Relaxed structures: Nb(110) on TiAl-ended Ti3AlN(001) (antiperovskite structure)

The metal film is strained to fit the substrate, and the learned potential PET-MAD placed it. DFT then relaxed the substrate's upper half and the film's two nearest planes, with the rest of the film rigid.

The substrate's slab alone (8 Al, 8 N and 24 Ti atoms), relaxed in r2SCAN+rVV10:
40
Lattice="8.2094 0 0 0 8.2094 0 0 0 26.9461" pbc="T T F"
N 2.053 2.053 5.5
N 6.158 2.053 5.5
N 2.053 6.157 5.5
N 6.158 6.157 5.5
Ti 2.052 0 5.819
Ti 6.157 0 5.819
Ti 0.001 2.052 5.82
Ti 4.105 2.052 5.82
Ti 2.052 4.105 5.819
Ti 6.157 4.105 5.819
Ti 0.001 6.157 5.82
Ti 4.105 6.157 5.82
Al 0 0 7.698
Al 4.105 0 7.698
Ti 2.052 2.052 7.698
Ti 6.157 2.052 7.698
Al 0 4.105 7.698
Al 4.105 4.105 7.698
Ti 2.052 6.157 7.698
Ti 6.157 6.157 7.698
Ti 2.052 0 9.75
Ti 6.157 0 9.75
Ti 0 2.052 9.75
N 2.052 2.052 9.75
Ti 4.105 2.052 9.75
N 6.157 2.052 9.75
Ti 2.052 4.105 9.75
Ti 6.157 4.105 9.75
Ti 0 6.157 9.75
N 2.052 6.157 9.75
Ti 4.105 6.157 9.75
N 6.157 6.157 9.75
Al 0 -0.001 11.757
Al 4.105 -0.001 11.757
Ti 2.052 2.052 11.779
Ti 6.157 2.052 11.779
Al 0 4.104 11.757
Al 4.105 4.104 11.757
Ti 2.052 6.157 11.779
Ti 6.157 6.157 11.779

The strained film alone (36 Nb atoms), relaxed in r2SCAN+rVV10:
36
Lattice="8.2094 0 0 0 8.2094 0 0 0 26.9461" pbc="T T F"
Nb 4.139 0.751 13.966
Nb 6.876 1.663 13.966
Nb 1.403 2.575 13.966
Nb 4.139 3.487 13.966
Nb 6.876 4.399 13.966
Nb 1.403 5.311 13.966
Nb 4.139 6.223 13.966
Nb 6.876 7.136 13.966
Nb 1.403 8.048 13.966
Nb 0.033 0.751 16.258
Nb 2.77 1.663 16.258
Nb 5.506 2.576 16.258
Nb 0.033 3.488 16.258
Nb 2.77 4.4 16.258
Nb 5.506 5.312 16.258
Nb 0.033 6.224 16.258
Nb 2.77 7.136 16.258
Nb 5.506 8.049 16.258
Nb 4.137 0.752 18.634
Nb 6.874 1.664 18.634
Nb 1.401 2.577 18.634
Nb 4.137 3.489 18.634
Nb 6.874 4.401 18.634
Nb 1.401 5.313 18.634
Nb 4.137 6.225 18.634
Nb 6.874 7.137 18.634
Nb 1.401 8.05 18.634
Nb 0.032 0.752 20.964
Nb 2.769 1.664 20.964
Nb 5.505 2.577 20.964
Nb 0.032 3.489 20.964
Nb 2.769 4.401 20.964
Nb 5.505 5.313 20.964
Nb 0.032 6.225 20.964
Nb 2.769 7.137 20.964
Nb 5.505 8.05 20.964
